Relaxed crystal structures

Na3ErCl6 (P21/c), relaxed in r2SCAN+rVV10:
{"group": "P2_1/c", "cell": {"a": 6.663, "b": 7.192, "c": 11.869, "beta": 122.95}, "sites": [["Na", "2a", 0, 0, 0], ["Na", "4e", 0.2079, 0.0885, 0.742], ["Er", "2d", 0.5, 0, 0.5], ["Cl", "4e", 0.1135, 0.1792, 0.4322], ["Cl", "4e", 0.2543, 0.6927, 0.4215], ["Cl", "4e", 0.4046, 0.061, 0.2584]]}

NaErCl4 (P2/c), relaxed in r2SCAN+rVV10:
{"group": "P2/c", "cell": {"a": 6.211, "b": 7.55, "c": 6.668, "beta": 91.42}, "sites": [["Na", "2f", 0.5, 0.6444, 0.25], ["Er", "2e", 0, 0.1573, 0.25], ["Cl", "4g", 0.2316, 0.1043, 0.9302], ["Cl", "4g", 0.2525, 0.3797, 0.4105]]}

Li3ErCl6 (P321), relaxed in r2SCAN+rVV10:
{"group": "P321", "cell": {"a": 10.966, "c": 5.98}, "sites": [["Er", "1a", 0, 0, 0], ["Er", "2d", "1/3", "2/3", 0.5024], ["Li", "3e", 0.3371, 0, 0], ["Li", "3e", 0.6561, 0, 0], ["Li", "3f", 0.3196, 0, 0.5], ["Cl", "6g", 0.1145, 0.885, 0.7637], ["Cl", "6g", 0.454, 0.5606, 0.7503], ["Cl", "6g", 0.7845, 0.2238, 0.7427]]}

ErLuCl6 (C2/c), relaxed in r2SCAN+rVV10:
{"group": "C2/c", "cell": {"a": 7.371, "b": 23.288, "c": 6.546, "beta": 123.81}, "sites": [["Er", "4e", 0, 0.7069, 0.75], ["Lu", "4e", 0, 0.542, 0.75], ["Cl", "8f", 0.2371, 0.6239, 0.7489], ["Cl", "8f", 0.2638, 0.7853, 0.7722], ["Cl", "8f", 0.2392, 0.4647, 0.7246]]}

Cs3Er2Cl9 (R-3c), relaxed in r2SCAN+rVV10:
{"group": "R-3c", "cell": {"a": 12.847, "c": 18.059}, "sites": [["Cs", "18e", 0.6618, 0, 0.25], ["Er", "12c", 0, 0, 0.3521], ["Cl", "18e", 0.1548, 0, 0.25], ["Cl", "36f", 0.8222, -0.006, 0.4149]]}

ErLuCl6 (R-3), relaxed in r2SCAN+rVV10:
{"group": "R-3", "cell": {"a": 6.389, "c": 17.865}, "sites": [["Er", "3a", 0, 0, 0], ["Lu", "3b", 0, 0, 0.5], ["Cl", "18f", 0.3324, -0.0017, 0.2497]]}

ErLuCl6 (R-3), relaxed in r2SCAN:
{"group": "R-3", "cell": {"a": 6.495, "c": 17.953}, "sites": [["Er", "3a", 0, 0, 0], ["Lu", "3b", 0, 0, 0.5], ["Cl", "18f", 0.3424, -0.0016, 0.2497]]}

ErScCl6 (R-3), relaxed in r2SCAN+rVV10:
{"group": "R-3", "cell": {"a": 6.301, "c": 17.515}, "sites": [["Er", "3a", 0, 0, 0], ["Sc", "3b", 0, 0, 0.5], ["Cl", "18f", 0.3314, -0.0103, 0.248]]}

LaErCl6 (P-3), relaxed in r2SCAN+rVV10:
{"group": "P-3", "cell": {"a": 7.402, "c": 8.292}, "sites": [["La", "2d", "1/3", "2/3", 0.1277], ["Er", "2d", "1/3", "2/3", 0.6203], ["Cl", "6g", 0.3884, 0.2951, 0.1378], ["Cl", "6g", 0.3896, 0.304, 0.6138]]}

ErLuCl6 (C2), relaxed in r2SCAN+rVV10:
{"group": "C2", "cell": {"a": 6.7, "b": 11.568, "c": 6.32, "beta": 110.52}, "sites": [["Er", "2a", 0, 0.1667, 0], ["Lu", "2a", 0, 0.834, 0], ["Cl", "4c", 0.2213, 0.9992, 0.25], ["Cl", "4c", 0.2435, 0.1786, 0.7562], ["Cl", "4c", 0.2402, 0.8234, 0.7567]]}

ErLuCl6 (Amm2), relaxed in r2SCAN+rVV10:
{"group": "Amm2", "cell": {"a": 8.433, "b": 3.698, "c": 11.819}, "sites": [["Er", "2a", 0, 0, 0.244], ["Lu", "2b", 0.5, 0, 0.7575], ["Cl", "2a", 0, 0, 0.5875], ["Cl", "2b", 0.5, 0, 0.4125], ["Cl", "4c", 0.3183, 0, 0.1491], ["Cl", "4c", 0.183, 0, 0.8526]]}
